Relaxed crystal structures

Ba4Nb2O9 (P-62m), relaxed in r2SCAN:
{"group": "P-62m", "cell": {"a": 10.31, "c": 8.474}, "sites": [["Ba", "6i", 0.6676, 0, 0.2374], ["Ba", "3g", 0.3169, 0, 0.5], ["Ba", "3f", 0.3545, 0, 0], ["Nb", "2e", 0, 0, 0.3178], ["Nb", "4h", "1/3", "2/3", 0.1808], ["O", "3g", 0.8454, 0, 0.5], ["O", "6i", 0.1625, 0, 0.2197], ["O", "6j", 0.1865, 0.68, 0], ["O", "12l", 0.4878, 0.6522, 0.2779]]}

Ba4Nb2O9 (P-62m), relaxed in PBEsol:
{"group": "P-62m", "cell": {"a": 10.215, "c": 8.409}, "sites": [["Ba", "6i", 0.6674, 0, 0.2371], ["Ba", "3g", 0.3162, 0, 0.5], ["Ba", "3f", 0.3553, 0, 0], ["Nb", "2e", 0, 0, 0.3178], ["Nb", "4h", "1/3", "2/3", 0.1807], ["O", "3g", 0.8442, 0, 0.5], ["O", "6i", 0.1639, 0, 0.2191], ["O", "6j", 0.1859, 0.6811, 0], ["O", "12l", 0.4881, 0.6504, 0.2786]]}

Cs2Ti4O9 (C2/m), relaxed in r2SCAN:
{"group": "C2/m", "cell": {"a": 20.524, "b": 3.82, "c": 12.077, "beta": 107.79}, "sites": [["Cs", "4i", 0.0152, 0, 0.3394], ["Cs", "4i", 0.0875, 0, 0.0802], ["Ti", "4i", 0.2527, 0, 0.8344], ["Ti", "4i", 0.2918, 0, 0.6037], ["Ti", "4i", 0.3292, 0, 0.3783], ["Ti", "4i", 0.3652, 0, 0.1446], ["O", "4i", 0.1598, 0, 0.853], ["O", "4i", 0.1969, 0, 0.6388], ["O", "4i", 0.232, 0, 0.4213], ["O", "4i", 0.2666, 0, 0.2004], ["O", "4i", 0.3101, 0, 0.9758], ["O", "4i", 0.3272, 0, 0.7583], ["O", "4i", 0.3647, 0, 0.5415], ["O", "4i", 0.4, 0, 0.3238], ["O", "4i", 0.4459, 0, 0.1298]]}

Bi2Ga4O9 (Pbam), relaxed in r2SCAN:
{"group": "Pbam", "cell": {"a": 7.965, "b": 8.311, "c": 5.906}, "sites": [["Bi", "4g", 0.1748, 0.3297, 0], ["Ga", "4e", 0, 0, 0.2582], ["Ga", "4h", 0.1493, 0.6632, 0.5], ["O", "2d", 0, 0.5, 0.5], ["O", "4g", 0.1473, 0.0685, 0], ["O", "4h", 0.1321, 0.0926, 0.5], ["O", "8i", 0.1301, 0.7929, 0.2433]]}
